Relaxed surfaces of NiV2O6 (C2/m)

Miller indices refer to the conventional cell with roughly a = 9.2 Å, b = 3.5 Å, c = 6.5 Å, beta = 111.5°. A slab's termination, or an adsorbate's site, needn't be the most stable one. Unless it was free, the lattice is the bulk crystal's, which may come from another functional.

A (001) slab (2 Ni, 12 O and 4 V atoms), relaxed in r2SCAN+rVV10 with the first 6 atoms held:
18
Lattice="3.4356 0 0 -1.7178 4.6095 0 0 0 25.9413" pbc="T T F"
O 0 0.499 11.632
V 1.718 3.485 12.03
O 0 3.247 12.599
O 1.718 1.801 13.342
V 0 1.564 13.912
O 1.718 4.549 14.309
O 1.718 4.357 7.194
V 0 4.116 7.853
O 0 2.555 8.339
O 1.718 0.441 9.25
Ni 0 1.503 9.958
O 1.718 2.621 10.597
O 0 2.428 15.344
Ni 1.718 3.546 15.983
O 0 4.607 16.692
O 1.718 2.493 17.603
V 1.718 0.932 18.088
O 0 0.691 18.747

A (001) slab (4 Ni, 24 O and 8 V atoms), relaxed in r2SCAN+rVV10 with the first 22 atoms held:
36
Lattice="3.4356 0 0 -1.7178 4.6095 0 0 0 38.0657" pbc="T T F"
V 1.718 3.485 12.03
O 0 3.247 12.599
O 1.718 1.801 13.342
V 0 1.564 13.912
O 1.718 4.549 14.309
O 0 2.414 15.354
Ni 1.718 3.543 16.002
O 1.718 0.063 16.65
O 1.718 2.537 17.695
V 1.718 0.913 18.092
O 0 0.676 18.661
O 0 3.84 19.404
V 1.718 3.602 19.974
O 1.718 1.978 20.371
O 1.718 4.452 21.416
Ni 1.718 0.972 22.064
O 0 2.101 22.712
O 0 4.575 23.757
V 0 2.952 24.154
O 1.718 2.714 24.723
O 0 1.268 25.467
V 1.718 1.03 26.036
O 1.718 4.358 7.179
V 0 4.118 7.838
O 0 2.557 8.325
O 1.718 0.444 9.234
Ni 0 1.504 9.944
O 1.718 2.613 10.601
O 0 0.494 11.606
O 0 4.021 26.46
O 1.718 1.902 27.465
Ni 0 3.011 28.122
O 1.718 4.071 28.832
O 0 1.958 29.74
V 0 0.398 30.227
O 1.718 0.157 30.887
